Relaxed crystal structures

AgZnInTe3 (C2221), relaxed in r2SCAN+rVV10:
{"group": "C222_1", "cell": {"a": 18.968, "b": 6.334, "c": 6.306}, "sites": [["Ag", "4a", 0.0894, 0, 0], ["In", "4a", 0.4151, 0, 0], ["Zn", "4a", 0.7486, 0, 0], ["Te", "4b", 0, 0.7614, 0.25], ["Te", "8c", 0.174, 0.2478, 0.2517]]}

AgHg2InS4 (I-42m), relaxed in r2SCAN+rVV10:
{"group": "I-42m", "cell": {"a": 5.879, "c": 11.532}, "sites": [["Ag", "2a", 0, 0, 0], ["Hg", "4d", 0, 0.5, 0.25], ["In", "2b", 0, 0, 0.5], ["S", "8i", 0.2543, 0.2543, 0.1211]]}

AgZn3InS5 (P1), relaxed in r2SCAN+rVV10:
{"group": "P1", "cell": {"a": 6.409, "b": 6.755, "c": 10.35, "alpha": 70.84, "beta": 89.95, "gamma": 89.91}, "sites": [["Ag", "1a", 0, 0, 0], ["Ag", "1a", 0.4978, 0.5224, 0.6055], ["Zn", "1a", 0.0006, 0.1944, 0.5921], ["Zn", "1a", 0.4947, 0.9398, 0.7928], ["Zn", "1a", 0.496, 0.3363, 0.0083], ["Zn", "1a", 0.4957, 0.1272, 0.4071], ["Zn", "1a", 0.9893, 0.3918, 0.2116], ["Zn", "1a", 0.9942, 0.8013, 0.4056], ["In", "1a", 0.4964, 0.7368, 0.1989], ["In", "1a", 0.9957, 0.6027, 0.8033], ["S", "1a", 0.3581, 0.8144, 0.3978], ["S", "1a", 0.3594, 0.1774, 0.5983], ["S", "1a", 0.3597, 0.3859, 0.2076], ["S", "1a", 0.3801, 0.6017, 0.8184], ["S", "1a", 0.3923, 0.0179, 0.9889], ["S", "1a", 0.8573, 0.9504, 0.7854], ["S", "1a", 0.8585, 0.3448, 0.015], ["S", "1a", 0.8613, 0.1264, 0.4006], ["S", "1a", 0.881, 0.7173, 0.2164], ["S", "1a", 0.8914, 0.5237, 0.5961]]}

AgZn3InS5 (C2221), relaxed in r2SCAN+rVV10:
{"group": "C222_1", "cell": {"a": 27.841, "b": 5.531, "c": 5.493}, "sites": [["Ag", "4a", 0.0561, 0, 0], ["In", "4a", 0.4453, 0, 0], ["Zn", "4a", 0.8427, 0, 0], ["Zn", "4a", 0.6564, 0, 0], ["Zn", "4a", 0.2513, 0, 0], ["S", "4b", 0, 0.7471, 0.25], ["S", "8c", 0.1106, 0.2523, 0.2552], ["S", "8c", 0.2034, 0.7526, 0.2459]]}
